Relaxed structures: Pm-3m ScAl3(110) on Pm-3m TlBr(110)

1 cell of ScAl3(110) on 1 of TlBr(110), with [001] along [001]; the film is strained by −3.1% and −3.1% in the plane and +1.9% along its normal. The learned potential PET-MAD placed the film on the substrate, for up to three pairs of terminations. DFT then relaxed up to 6 Å on each side of the interface, with the rest of the substrate held and the rest of the film rigid, and the same atoms of each slab alone.

The interface (12 Al, 7 Br, 4 Sc and 7 Tl atoms), relaxed in r2SCAN+rVV10:
30
Lattice="3.9523 0 0 0 5.5893 0 0 0 43.2" pbc="T T F"
Br 1.959 2.802 6.636
Tl 3.936 5.584 6.631
Br 1.966 0.004 9.373
Tl 3.947 2.798 9.382
Tl 0 0 12.254
Br 1.976 2.795 12.254
Br 1.976 0 15.048
Tl 0 2.795 15.048
Tl 0 0 17.843
Br 1.976 2.795 17.843
Br 1.959 5.587 20.542
Tl 3.95 2.868 20.562
Tl 3.859 0.843 23.445
Br 1.796 3.614 23.963
Sc 3.747 3.62 26.099
Al 3.742 0.823 26.441
Al 1.768 2.232 27.747
Al 1.768 5.005 27.748
Al 3.744 3.619 29.233
Sc 3.744 0.824 29.318
Al 1.768 2.237 30.709
Al 1.768 5.002 30.709
Al 3.745 0.824 32.197
Sc 3.743 3.62 32.201
Al 1.768 2.24 33.688
Al 1.768 4.998 33.689
Sc 3.741 0.825 35.078
Al 3.743 3.619 35.299
Al 1.764 2.271 36.589
Al 1.766 4.963 36.585

The strained slab of Pm-3m ScAl3(110) alone (12 Al and 4 Sc atoms), relaxed in r2SCAN+rVV10:
16
Lattice="3.9523 0 0 0 5.5893 0 0 0 24" pbc="T T F"
Al 3.739 0.842 6.902
Sc 3.739 3.637 6.871
Al 1.763 2.238 8.328
Al 1.763 5.035 8.328
Al 3.739 3.637 9.811
Sc 3.74 0.842 9.867
Al 1.764 2.25 11.276
Al 1.764 5.022 11.276
Al 3.741 0.84 12.76
Sc 3.74 3.637 12.765
Al 1.765 2.256 14.251
Al 1.764 5.015 14.252
Sc 3.738 0.841 15.642
Al 3.74 3.635 15.862
Al 1.762 4.979 17.149
Al 1.761 2.287 17.153

The interface (12 Al, 7 Br, 4 Sc and 7 Tl atoms), relaxed in r2SCAN+rVV10:
30
Lattice="3.9523 0 0 0 5.5893 0 0 0 43.2" pbc="T T F"
Br 1.959 2.802 6.723
Tl 3.936 5.584 6.718
Br 1.966 0.004 9.46
Tl 3.947 2.798 9.469
Tl 0 0 12.341
Br 1.976 2.795 12.341
Br 1.976 0 15.135
Tl 0 2.795 15.135
Tl 0 0 17.93
Br 1.976 2.795 17.93
Br 1.986 0.006 20.706
Tl 0.013 2.798 20.657
Br 2.001 2.804 23.539
Tl 0.029 0.028 23.748
Al 2.008 2.806 26.072
Al 2.008 5.583 26.266
Al 0.032 4.171 27.415
Sc 0.032 1.401 27.69
Al 2.008 2.796 29.082
Al 2.008 5.564 29.061
Al 0.032 1.377 30.539
Sc 0.032 4.175 30.53
Al 2.009 2.783 32.027
Al 2.009 5.563 32.025
Sc 0.033 1.379 33.432
Al 0.031 4.173 33.509
Al 2.008 2.773 34.99
Al 2.009 5.576 34.988
Al 0.033 1.381 36.408
Sc 0.03 4.177 36.469

The strained slab of Pm-3m ScAl3(110) alone (12 Al and 4 Sc atoms), relaxed in r2SCAN+rVV10:
16
Lattice="3.9523 0 0 0 5.5893 0 0 0 24" pbc="T T F"
Al 2.013 2.82 6.863
Al 2.013 5.513 6.864
Al 0.037 4.167 8.142
Sc 0.037 1.373 8.354
Al 2.013 2.796 9.738
Al 2.013 5.539 9.738
Al 0.037 1.373 11.209
Sc 0.037 4.168 11.239
Al 2.014 2.778 12.712
Al 2.014 5.558 12.709
Sc 0.038 1.374 14.116
Al 0.037 4.168 14.194
Al 2.014 2.768 15.675
Al 2.015 5.571 15.673
Al 0.039 1.376 17.093
Sc 0.035 4.172 17.153
